Relaxed crystal structures

Bi2PN (P-62m), relaxed in r2SCAN+rVV10:
{"group": "P-62m", "cell": {"a": 6.556, "c": 8.206}, "sites": [["Bi", "6i", 0.4646, 0, 0.3057], ["P", "3f", 0.2549, 0, 0], ["N", "3f", 0.7599, 0, 0]]}

Bi2PN (P21), relaxed in r2SCAN+rVV10:
{"group": "P2_1", "cell": {"a": 4.943, "b": 4.499, "c": 17.672, "beta": 86.42}, "sites": [["P", "2a", 0.942, 0.2815, 0.946], ["P", "2a", 0.4175, 0.2815, 0.0537], ["N", "2a", 0.8858, 0.6459, 0.9755], ["N", "2a", 0.3747, 0.6464, 0.0249], ["Bi", "2a", 0.0748, 0.289, 0.239], ["Bi", "2a", 0.4968, -0.2103, 0.2329], ["Bi", "2a", -0.0484, 0.2868, 0.4083], ["Bi", "2a", 0.5341, -0.2136, 0.4017]]}

Bi2PN (Cmc21), relaxed in r2SCAN+rVV10:
{"group": "Cmc2_1", "cell": {"a": 16.438, "b": 5.419, "c": 4.543}, "sites": [["P", "4a", 0, 0.1538, 0], ["N", "4a", 0, 0.1221, 0.3541], ["Bi", "8b", 0.1536, 0.3143, 0.8888]]}

P3N5 (C2/c), no spin, relaxed in r2SCAN+rVV10:
{"group": "C2/c", "cell": {"a": 8.121, "b": 5.848, "c": 9.169, "beta": 115.84}, "sites": [["P", "4e", 0, 0.4811, 0.25], ["P", "8f", 0.1346, 0.2038, 0.0557], ["N", "4a", 0, 0, 0], ["N", "8f", 0.1444, 0.3566, 0.9008], ["N", "8f", 0.1339, 0.36, 0.1936]]}

Bi2PN (P1), relaxed in r2SCAN+rVV10:
{"group": "P1", "cell": {"a": 4.95, "b": 9.968, "c": 41.272, "alpha": 94.24, "beta": 88.83, "gamma": 101.76}, "sites": [["P", "1a", 0.241, 0.759, 0], ["P", "1a", 0.7459, 0.2636, -0.001], ["P", "1a", 0.7522, 0.797, 0.0393], ["P", "1a", 0.2583, 0.3021, 0.0383], ["P", "1a", 0.3725, 0.6127, 0.0624], ["P", "1a", 0.8789, 0.1125, 0.0597], ["P", "1a", 0.8848, 0.6568, 0.1032], ["P", "1a", 0.4042, 0.165, 0.0993], ["P", "1a", 0.4356, -0.0019, 0.9627], ["P", "1a", 0.9583, 0.499, 0.9607], ["P", "1a", 0.4424, 0.5949, 0.9395], ["P", "1a", 0.9155, 0.0897, 0.9413], ["P", "1a", 0.5862, 0.8448, 0.8981], ["P", "1a", 0.1304, 0.3357, 0.9], ["P", "1a", 0.9238, 0.8544, 0.1354], ["P", "1a", 0.3361, 0.957, 0.1185], ["P", "1a", 0.8604, 0.356, 0.8601], ["P", "1a", 0.5084, 0.256, 0.8873], ["P", "1a", 0.1604, 0.8742, 0.8795], ["P", "1a", -0.0266, 0.6934, 0.8499], ["N", "1a", 0.8053, 0.9541, 0.0514], ["N", "1a", 0.3105, 0.453, 0.0535], ["N", "1a", 0.4196, 0.7198, 0.0306], ["N", "1a", 0.9277, 0.2233, 0.0291], ["N", "1a", 0.7085, 0.6862, 0.0698], ["N", "1a", 0.2192, 0.1777, 0.0664], ["N", "1a", 0.9344, 0.7515, 0.0107], ["N", "1a", 0.4442, 0.2658, 0.0096], ["N", "1a", 0.198, 0.6621, 0.0909], ["N", "1a", 0.7202, 0.1776, 0.0886], ["N", "1a", 0.1472, 0.025, 0.9549], ["N", "1a", 0.6716, 0.5266, 0.9525], ["N", "1a", 0.2193, 0.6361, 0.9695], ["N", "1a", 0.7011, 0.1332, 0.9709], ["N", "1a", 0.6336, 0.9688, 0.9294], ["N", "1a", 0.1652, 0.4704, 0.9279], ["N", "1a", 0.4374, 0.8924, 0.989], ["N", "1a", 0.9542, 0.39, 0.9864], ["N", "1a", 0.53, 0.7004, 0.9137], ["N", "1a", 0.9904, 0.2028, 0.9173], ["Bi", "1a", 0.5318, 0.3907, 0.1425], ["Bi", "1a", 0.1998, 0.769, 0.1843], ["Bi", "1a", 0.8591, 0.1348, 0.2229], ["Bi", "1a", 0.5079, 0.5066, 0.2508], ["Bi", "1a", 0.1992, 0.8839, 0.2907], ["Bi", "1a", 0.8745, 0.2586, 0.3263], ["Bi", "1a", 0.537, 0.6302, 0.3591], ["Bi", "1a", 0.2176, 1.0066, 0.3963], ["Bi", "1a", 0.895, 0.381, 0.4318], ["Bi", "1a", 0.567, 0.7547, 0.4663], ["Bi", "1a", 0.2457, 0.1293, 0.5024], ["Bi", "1a", -0.0768, 0.5038, 0.5373], ["Bi", "1a", 0.5974, 0.8795, 0.5732], ["Bi", "1a", 0.277, 0.2536, 0.6087], ["Bi", "1a", -0.0399, 0.6274, 0.6428], ["Bi", "1a", 0.6262, 1.0056, 0.6803], ["Bi", "1a", 0.31, 0.3777, 0.715], ["Bi", "1a", 0.017, 0.7478, 0.7463], ["Bi", "1a", 0.6381, 0.1332, 0.7879], ["Bi", "1a", 0.3217, 0.5466, 0.8221], ["Bi", "1a", 0.3889, 0.1121, 0.1758], ["Bi", "1a", 0.0866, 0.4513, 0.1925], ["Bi", "1a", 0.7813, 0.8274, 0.2356], ["Bi", "1a", 0.4392, 0.2092, 0.2734], ["Bi", "1a", 0.1124, 0.5761, 0.3037], ["Bi", "1a", 0.7914, 0.9518, 0.3421], ["Bi", "1a", 0.4693, 0.3281, 0.3779], ["Bi", "1a", 0.1408, 0.7001, 0.4119], ["Bi", "1a", 0.817, 0.0749, 0.4486], ["Bi", "1a", 0.494, 0.4499, 0.4839], ["Bi", "1a", 0.1701, 0.8235, 0.5192], ["Bi", "1a", 0.848, 0.1982, 0.5551], ["Bi", "1a", 0.5261, 0.5726, 0.59], ["Bi", "1a", 0.2003, 0.9474, 0.6263], ["Bi", "1a", 0.879, 0.3211, 0.6616], ["Bi", "1a", 0.5646, 0.6949, 0.6958], ["Bi", "1a", 0.2227, 0.0705, 0.7335], ["Bi", "1a", -0.0931, 0.4464, 0.7676], ["Bi", "1a", 0.703, 0.8178, 0.8061], ["Bi", "1a", 0.1839, 0.0989, 0.8417]]}

P3N5 (Imm2), no spin, relaxed in r2SCAN+rVV10:
{"group": "Imm2", "cell": {"a": 12.874, "b": 2.614, "c": 4.395}, "sites": [["P", "2a", 0, 0, 0.3114], ["P", "4c", 0.1818, 0.5, 0.9561], ["N", "2b", 0, 0.5, 0.5111], ["N", "4c", 0.1039, 0, 0.0856], ["N", "4c", 0.2234, 0, 0.7266]]}

Bi2PN (P2), relaxed in r2SCAN+rVV10:
{"group": "P2", "cell": {"a": 5.171, "b": 4.381, "c": 76.143, "beta": 91.35}, "sites": [["P", "1a", 0, 0.3123, 0], ["P", "1c", 0.5, 0.3114, 0], ["P", "2e", 0.2608, 0.955, 0.0307], ["P", "2e", 0.7606, 0.9551, 0.0307], ["P", "2e", 0.0184, 0.4538, 0.0538], ["P", "2e", 0.5192, 0.4588, 0.0541], ["P", "2e", 0.2579, 0.8063, 0.0856], ["P", "2e", 0.8101, 0.8205, 0.0852], ["P", "2e", 0.3506, 0.4406, 0.1058], ["P", "2e", 0.7568, 0.5027, 0.1077], ["N", "2e", 0.2503, 0.5149, 0], ["N", "2e", 0.0062, 0.0866, 0.0176], ["N", "2e", 0.5061, 0.084, 0.0175], ["N", "2e", 0.0131, 0.7238, 0.0376], ["N", "2e", 0.5133, 0.7251, 0.0378], ["N", "2e", 0.2669, 0.2233, 0.047], ["N", "2e", 0.7658, 0.2237, 0.0469], ["N", "2e", 0.2699, 0.5826, 0.0673], ["N", "2e", 0.7773, 0.5811, 0.0674], ["Bi", "2e", 0.8792, -0.1152, 0.1392], ["Bi", "2e", 0.2934, 0.395, 0.1427], ["Bi", "2e", 0.404, 0.4071, 0.1846], ["Bi", "2e", 0.8058, -0.0972, 0.1818], ["Bi", "2e", 0.9166, -0.0911, 0.2248], ["Bi", "2e", 0.3209, 0.4071, 0.2261], ["Bi", "2e", 0.4386, 0.4119, 0.2684], ["Bi", "2e", 0.8425, -0.09, 0.267], ["Bi", "2e", 0.9552, -0.0871, 0.3097], ["Bi", "2e", 0.3592, 0.4123, 0.3101], ["Bi", "2e", 0.4766, 0.4144, 0.3525], ["Bi", "2e", 0.8804, -0.0864, 0.3519], ["Bi", "2e", 0.9951, -0.085, 0.3944], ["Bi", "2e", 0.3992, 0.4146, 0.3943], ["Bi", "2e", 0.517, 0.4157, 0.4369], ["Bi", "2e", 0.9206, -0.0846, 0.4365], ["Bi", "2e", 0.037, -0.0842, 0.4789], ["Bi", "2e", 0.441, 0.4158, 0.4787]]}

Bi2PN (C2), relaxed in r2SCAN+rVV10:
{"group": "C2", "cell": {"a": 8.091, "b": 5.446, "c": 94.076, "beta": 93.52}, "sites": [["P", "2a", 0, 0.4811, 0], ["P", "4c", 0.776, 0.2106, 0.0174], ["P", "4c", 1.0043, 0.7965, 0.0282], ["P", "4c", 0.7912, 0.5176, 0.0454], ["P", "4c", 0.5604, 0.7861, 0.0632], ["P", "4c", 0.7853, 0.2047, 0.0734], ["P", "4c", 0.5956, 0.525, 0.0916], ["P", "4c", 0.7138, 0.8526, 0.1038], ["P", "4c", 0.4538, 0.206, 0.0985], ["P", "4c", 0.8678, 0.6433, 0.1197], ["P", "2b", 0, 0.332, 0.5], ["N", "4c", 0.8779, -0.0031, 0.024], ["N", "4c", 0.0741, 0.6462, 0.0138], ["N", "4c", 0.7045, 0.3819, 0.0308], ["N", "4c", 0.8384, 0.3518, 0.0044], ["N", "4c", 0.9599, 0.6293, 0.0409], ["N", "4c", 0.6495, 0.0093, 0.0705], ["N", "4c", 0.8586, 0.3307, 0.0584], ["N", "4c", 0.4839, 0.6099, 0.0764], ["N", "4c", 0.6389, 0.6565, 0.0506], ["N", "4c", 0.7527, 0.3949, 0.0854], ["Bi", "4c", 0.9947, 0.0023, 0.1372], ["Bi", "4c", 0.1645, 0.5751, 0.1531], ["Bi", "4c", 0.3329, -0.0487, 0.1729], ["Bi", "4c", 0.5076, 0.5458, 0.1901], ["Bi", "4c", 0.6815, -0.074, 0.2093], ["Bi", "4c", 0.8565, 0.5287, 0.2271], ["Bi", "4c", 1.0321, -0.0898, 0.2461], ["Bi", "4c", 0.2076, 0.5167, 0.2641], ["Bi", "4c", 0.3835, -0.1003, 0.2829], ["Bi", "4c", 0.5589, 0.5077, 0.301], ["Bi", "4c", 0.7348, -0.1083, 0.3197], ["Bi", "4c", 0.9104, 0.5012, 0.3379], ["Bi", "4c", 0.0862, -0.1135, 0.3565], ["Bi", "4c", 0.262, 0.4972, 0.3749], ["Bi", "4c", 0.4377, -0.1169, 0.3934], ["Bi", "4c", 0.6137, 0.4944, 0.4118], ["Bi", "4c", 0.7893, -0.1192, 0.4303], ["Bi", "4c", 0.9644, 0.4904, 0.4487], ["Bi", "4c", 0.1384, -0.1204, 0.4669], ["Bi", "4c", 0.3187, 0.4958, 0.4855]]}

Bi2PN (P1), relaxed in r2SCAN+rVV10:
{"group": "P1", "cell": {"a": 4.914, "b": 4.816, "c": 94.16, "alpha": 90.21, "beta": 92.24, "gamma": 66.29}, "sites": [["P", "1a", 0.519, 0.481, 0], ["P", "1a", 0.5759, 0.9703, 0.0174], ["P", "1a", 0.2221, 0.7796, 0.0284], ["P", "1a", 0.2978, 0.2649, 0.0458], ["P", "1a", 0.804, 0.2667, 0.0636], ["P", "1a", 0.5997, 0.9091, 0.0734], ["P", "1a", 0.1085, 0.0172, 0.0914], ["P", "1a", 0.815, 0.5386, 0.1024], ["P", "1a", 0.3577, 0.56, 0.1034], ["P", "1a", 0.817, 0.7141, 0.1232], ["P", "1a", 0.2273, 0.7756, 0.1244], ["P", "1a", 0.0121, 0.4646, 0.9825], ["P", "1a", 0.2002, 0.829, 0.9717], ["P", "1a", 0.686, 0.7769, 0.9547], ["P", "1a", 0.6411, 0.2986, 0.9365], ["P", "1a", -0.0032, 0.4992, 0.9263], ["P", "1a", 0.859, 1.0311, 0.9079], ["P", "1a", 0.4033, 0.2575, 0.8958], ["P", "1a", 0.3243, 0.8559, 0.9012], ["P", "1a", 0.4691, 0.897, 0.8801], ["N", "1a", 0.8968, 0.868, 0.0234], ["N", "1a", 0.4506, 0.6966, 0.0143], ["N", "1a", 0.3355, 0.064, 0.0309], ["N", "1a", 0.4818, 0.1832, 0.004], ["N", "1a", 0.3419, 0.5584, 0.0414], ["N", "1a", 0.636, 0.5762, 0.0711], ["N", "1a", 0.5706, 0.1078, 0.0578], ["N", "1a", 0.9076, -0.0167, 0.0764], ["N", "1a", 1.0105, 0.2535, 0.0514], ["N", "1a", 0.3461, 0.1067, 0.0834], ["N", "1a", 0.1455, 0.1594, 0.9747], ["N", "1a", 0.2656, 0.6085, 0.9866], ["N", "1a", 0.9073, 0.73, 0.9692], ["N", "1a", 0.807, 0.5081, 0.9951], ["N", "1a", 0.4196, 0.6982, 0.9593], ["N", "1a", 0.3266, 0.4466, 0.9289], ["N", "1a", 0.8034, 0.5348, 0.9414], ["N", "1a", 0.8946, 0.2058, 0.9232], ["N", "1a", 0.688, 0.0769, 0.9489], ["N", "1a", 0.8323, 0.7341, 0.914], ["Bi", "1a", 0.6435, 1.3774, 0.1424], ["Bi", "1a", 0.3939, 0.9411, 0.1608], ["Bi", "1a", -0.0386, 0.7178, 0.1795], ["Bi", "1a", 0.7343, 1.2784, 0.1978], ["Bi", "1a", 0.3039, 1.0441, 0.2162], ["Bi", "1a", 0.0884, 0.602, 0.2348], ["Bi", "1a", 0.6576, 1.3652, 0.2532], ["Bi", "1a", 0.4446, 0.9229, 0.2718], ["Bi", "1a", 0.0136, 0.6848, 0.2902], ["Bi", "1a", 0.802, 1.2426, 0.3088], ["Bi", "1a", 0.3704, 1.004, 0.3272], ["Bi", "1a", 0.1592, 0.5622, 0.3458], ["Bi", "1a", 0.7273, 0.3231, 0.3643], ["Bi", "1a", 0.516, 0.8817, 0.3828], ["Bi", "1a", 0.0836, 0.6428, 0.4013], ["Bi", "1a", 0.8718, 1.202, 0.4198], ["Bi", "1a", 0.439, 0.9632, 0.4383], ["Bi", "1a", 0.2268, 0.5229, 0.4568], ["Bi", "1a", 0.7934, 0.2845, 0.4754], ["Bi", "1a", 0.5805, 0.845, 0.4938], ["Bi", "1a", 0.1464, 0.607, 0.5124], ["Bi", "1a", -0.0671, 1.1682, 0.5308], ["Bi", "1a", 0.4983, 0.9305, 0.5495], ["Bi", "1a", 0.2841, 0.4925, 0.5678], ["Bi", "1a", 0.8488, 0.2552, 0.5865], ["Bi", "1a", 0.6338, 0.8181, 0.6048], ["Bi", "1a", 0.198, 0.581, 0.6235], ["Bi", "1a", -0.0177, 1.1446, 0.6418], ["Bi", "1a", 0.5457, 0.9078, 0.6606], ["Bi", "1a", 0.329, 0.4726, 0.6788], ["Bi", "1a", 0.8917, 0.236, 0.6976], ["Bi", "1a", 0.6741, 0.8018, 0.7157], ["Bi", "1a", 0.2361, 0.5649, 0.7347], ["Bi", "1a", 0.017, 1.1324, 0.7527], ["Bi", "1a", 0.5776, 0.8952, 0.7717], ["Bi", "1a", 0.3554, 0.4653, 0.7896], ["Bi", "1a", 0.9136, 0.2263, 0.8089], ["Bi", "1a", 0.6834, 0.8034, 0.8262], ["Bi", "1a", 0.2338, 0.559, 0.8461], ["Bi", "1a", -0.0197, 0.1519, 0.8625]]}

Bi2PN (P1), relaxed in r2SCAN+rVV10:
{"group": "P1", "cell": {"a": 5.167, "b": 4.398, "c": 77.825, "alpha": 92.93, "beta": 94.79, "gamma": 89.96}, "sites": [["P", "1a", 0, 0.312, 0], ["P", "1a", 0.5001, 0.3121, 0], ["P", "1a", 0.2884, 0.9842, 0.0302], ["P", "1a", 0.788, 0.9841, 0.0302], ["P", "1a", 0.0666, 0.5027, 0.0528], ["P", "1a", 0.5672, 0.5091, 0.0532], ["P", "1a", 0.3194, 0.8944, 0.0835], ["P", "1a", 0.8885, 0.9148, 0.0828], ["P", "1a", 0.1113, 0.6127, 0.101], ["P", "1a", 0.212, 0.9292, 0.9698], ["P", "1a", 0.7122, 0.9292, 0.9698], ["P", "1a", -0.0668, 0.4121, 0.9469], ["P", "1a", 0.4337, 0.4076, 0.9471], ["P", "1a", 0.1714, 0.7557, 0.917], ["P", "1a", 0.6188, 0.7662, 0.9174], ["P", "1a", 0.0808, 0.4129, 0.8945], ["P", "1a", 0.6511, 0.431, 0.8947], ["P", "1a", -0.1474, 0.7374, 0.8787], ["N", "1a", 0.2499, 0.5144, 0], ["N", "1a", 0.7499, 0.5146, 0], ["N", "1a", 0.0217, 0.1027, 0.0173], ["N", "1a", 0.5219, 0.1003, 0.0172], ["N", "1a", 0.047, 0.7603, 0.037], ["N", "1a", 0.5469, 0.7611, 0.0372], ["N", "1a", 0.3085, 0.2679, 0.046], ["N", "1a", 0.8078, 0.2678, 0.0461], ["N", "1a", 0.3315, 0.6388, 0.0662], ["N", "1a", 0.8357, 0.6432, 0.0661], ["N", "1a", -0.0216, 0.0689, 0.9828], ["N", "1a", 0.4784, 0.0715, 0.9827], ["N", "1a", -0.0466, 0.6937, 0.9628], ["N", "1a", 0.4534, 0.6926, 0.963], ["N", "1a", 0.1916, 0.184, 0.9539], ["N", "1a", 0.6927, 0.184, 0.9539], ["N", "1a", 0.17, 0.5204, 0.9338], ["N", "1a", 0.6637, 0.5223, 0.9339], ["Bi", "1a", 0.2012, 0.8816, 0.1324], ["Bi", "1a", 0.6138, 0.3822, 0.1327], ["Bi", "1a", 0.6662, 0.3791, 0.1721], ["Bi", "1a", 1.0761, 0.8819, 0.1761], ["Bi", "1a", 0.1241, -0.0726, 0.2157], ["Bi", "1a", 0.5335, 0.4289, 0.2179], ["Bi", "1a", 0.6018, 0.4636, 0.2575], ["Bi", "1a", 1.0119, -0.0346, 0.2599], ["Bi", "1a", 0.0821, 0.0018, 0.2997], ["Bi", "1a", 0.4916, 0.5034, 0.3019], ["Bi", "1a", 0.5676, 0.5401, 0.3417], ["Bi", "1a", 0.9769, 0.0416, 0.3439], ["Bi", "1a", 0.0545, 0.0782, 0.3837], ["Bi", "1a", 0.4637, 0.5797, 0.3858], ["Bi", "1a", 0.5437, 0.6164, 0.4257], ["Bi", "1a", 0.9528, 0.1179, 0.4277], ["Bi", "1a", 0.0329, 0.1545, 0.4676], ["Bi", "1a", 0.4418, 0.656, 0.4697], ["Bi", "1a", 0.5231, 0.6926, 0.5096], ["Bi", "1a", 0.932, 0.1941, 0.5116], ["Bi", "1a", 0.0122, 0.2308, 0.5515], ["Bi", "1a", 0.4213, 0.7323, 0.5536], ["Bi", "1a", 0.5014, 0.769, 0.5934], ["Bi", "1a", 0.9106, 0.2705, 0.5955], ["Bi", "1a", -0.012, 0.3072, 0.6354], ["Bi", "1a", 0.3972, 0.8087, 0.6375], ["Bi", "1a", 0.4734, 0.8455, 0.6773], ["Bi", "1a", 0.8827, 0.347, 0.6795], ["Bi", "1a", -0.0478, 0.3836, 0.7193], ["Bi", "1a", 0.3622, 0.8853, 0.7218], ["Bi", "1a", 0.4317, 0.9208, 0.7614], ["Bi", "1a", 0.8408, 0.4223, 0.7635], ["Bi", "1a", -0.113, 0.4663, 0.8031], ["Bi", "1a", 0.2971, 0.9692, 0.8071], ["Bi", "1a", 0.3523, 0.9792, 0.8466], ["Bi", "1a", 0.7633, 0.4783, 0.8466]]}

Bi2PN (P1), relaxed in r2SCAN+rVV10:
{"group": "P1", "cell": {"a": 5.192, "b": 4.408, "c": 85.508, "alpha": 89.86, "beta": 91.43, "gamma": 89.98}, "sites": [["P", "1a", 0, 0.312, 0], ["P", "1a", 0.5, 0.3125, 0], ["P", "1a", 0.2613, 0.9573, 0.0274], ["P", "1a", 0.7613, 0.9574, 0.0274], ["P", "1a", 0.0198, 0.4548, 0.048], ["P", "1a", 0.5198, 0.4565, 0.0479], ["P", "1a", 0.277, 0.8277, 0.0746], ["P", "1a", 0.7845, 0.8272, 0.0747], ["P", "1a", 0.2518, 0.54, 0.0961], ["P", "1a", 0.8304, 0.5353, 0.0962], ["P", "1a", 0.0456, 0.8841, 0.1096], ["P", "1a", 0.2387, 0.959, 0.9726], ["P", "1a", 0.7388, 0.959, 0.9726], ["P", "1a", -0.0198, 0.4636, 0.9519], ["P", "1a", 0.4805, 0.4588, 0.9522], ["P", "1a", 0.2457, 0.8352, 0.9248], ["P", "1a", 0.6914, 0.8446, 0.9252], ["P", "1a", 0.1733, 0.515, 0.9045], ["P", "1a", 0.7453, 0.5319, 0.9047], ["P", "1a", -0.0407, 0.8538, 0.8902], ["N", "1a", 0.2497, 0.513, -0.0001], ["N", "1a", 0.7501, 0.5131, -0.0001], ["N", "1a", 0.0065, 0.0856, 0.0156], ["N", "1a", 0.5065, 0.0861, 0.0156], ["N", "1a", 0.0139, 0.7285, 0.0337], ["N", "1a", 0.5139, 0.7284, 0.0336], ["N", "1a", 0.2675, 0.2288, 0.0416], ["N", "1a", 0.7668, 0.2289, 0.0416], ["N", "1a", 0.2759, 0.5859, 0.0596], ["N", "1a", 0.7733, 0.5857, 0.0596], ["N", "1a", 0.0298, 0.0384, 0.073], ["N", "1a", 0.5308, 0.026, 0.0746], ["N", "1a", -0.0064, 0.0856, 0.9844], ["N", "1a", 0.4936, 0.0885, 0.9843], ["N", "1a", -0.0137, 0.7309, 0.9662], ["N", "1a", 0.4861, 0.7294, 0.9664], ["N", "1a", 0.2324, 0.2294, 0.9583], ["N", "1a", 0.7334, 0.2295, 0.9583], ["N", "1a", 0.2288, 0.5838, 0.94], ["N", "1a", 0.7221, 0.5854, 0.9401], ["Bi", "1a", 0.0973, 0.6617, 0.1388], ["Bi", "1a", 0.5053, 0.1618, 0.1393], ["Bi", "1a", 0.5254, 0.1856, 0.1749], ["Bi", "1a", 0.9293, 0.6856, 0.1784], ["Bi", "1a", 0.9404, 0.6776, 0.2143], ["Bi", "1a", 0.345, 0.1775, 0.2162], ["Bi", "1a", 0.3792, 0.1774, 0.2521], ["Bi", "1a", 0.7843, 0.6773, 0.2543], ["Bi", "1a", 0.819, 0.6758, 0.2904], ["Bi", "1a", 0.2239, 0.1756, 0.2923], ["Bi", "1a", 0.2657, 0.1739, 0.3284], ["Bi", "1a", 0.6704, 0.6737, 0.3303], ["Bi", "1a", 0.7136, 0.672, 0.3664], ["Bi", "1a", 0.1182, 0.1718, 0.3682], ["Bi", "1a", 0.1645, 0.1699, 0.4044], ["Bi", "1a", 0.5691, 0.6697, 0.4062], ["Bi", "1a", 0.6159, 0.6679, 0.4423], ["Bi", "1a", 0.0201, 0.1677, 0.4441], ["Bi", "1a", 0.0685, 0.1659, 0.4803], ["Bi", "1a", 0.4728, 0.6657, 0.482], ["Bi", "1a", 0.5205, 0.6641, 0.5182], ["Bi", "1a", 0.9248, 0.1638, 0.52], ["Bi", "1a", 0.9733, 0.1622, 0.5562], ["Bi", "1a", 0.3775, 0.6619, 0.5579], ["Bi", "1a", 0.4244, 0.6605, 0.5941], ["Bi", "1a", 0.8288, 0.1602, 0.5959], ["Bi", "1a", 0.8754, 0.1589, 0.632], ["Bi", "1a", 0.2801, 0.6586, 0.6339], ["Bi", "1a", 0.3233, 0.6572, 0.67], ["Bi", "1a", 0.7279, 0.1568, 0.6719], ["Bi", "1a", 0.7703, 0.1556, 0.708], ["Bi", "1a", 0.175, 0.6552, 0.7099], ["Bi", "1a", 0.2097, 0.6538, 0.746], ["Bi", "1a", 0.6147, 0.1533, 0.7481], ["Bi", "1a", 0.6502, 0.1509, 0.784], ["Bi", "1a", 0.0547, 0.6506, 0.7859], ["Bi", "1a", 0.0653, 0.6563, 0.8218], ["Bi", "1a", 0.4691, 0.1556, 0.8254], ["Bi", "1a", 0.4897, 0.1278, 0.8611], ["Bi", "1a", 0.8979, 0.6269, 0.8611]]}

Bi2PN (P-1), relaxed in r2SCAN+rVV10:
{"group": "P-1", "cell": {"a": 4.483, "b": 4.845, "c": 54.371, "alpha": 89.5, "beta": 89.99, "gamma": 89.99}, "sites": [["Bi", "2i", 0.2431, 0.4755, 0.3195], ["Bi", "2i", 0.2461, 0.6757, 0.8734], ["Bi", "2i", 0.2501, 0.6971, 0.9425], ["Bi", "2i", 0.247, 0.1092, 0.6198], ["Bi", "2i", 0.2491, 0.1321, 0.5637], ["Bi", "2i", 0.2505, 0.2969, 0.4416], ["Bi", "2i", 0.2499, 0.7159, 0.9981], ["Bi", "2i", 0.2501, 0.2852, 0.4976], ["Bi", "2i", 0.2534, 0.4631, 0.3755], ["Bi", "2i", 0.2504, 0.8772, 0.0648], ["Bi", "2i", 0.2535, 0.8951, 0.1212], ["Bi", "2i", 0.2576, 0.7115, 0.8178], ["P", "2i", 0.177, 0.9554, 0.7192], ["P", "2i", 0.2006, 0.4373, 0.7491], ["P", "2i", 0.2403, 0.6318, 0.1826], ["P", "2i", 0.2593, 0.8677, 0.6806], ["P", "2i", 0.2994, 0.2002, 0.251], ["P", "2i", 0.323, 0.7183, 0.2211], ["N", "2i", 0.1616, 0.5155, 0.2441], ["N", "2i", 0.1692, 0.1152, 0.2771], ["N", "2i", 0.2336, 0.0285, 0.2271], ["N", "2i", 0.2663, 0.2658, 0.7251], ["N", "2i", 0.3308, 0.3522, 0.7751], ["N", "2i", 0.3384, 0.7525, 0.7422]]}
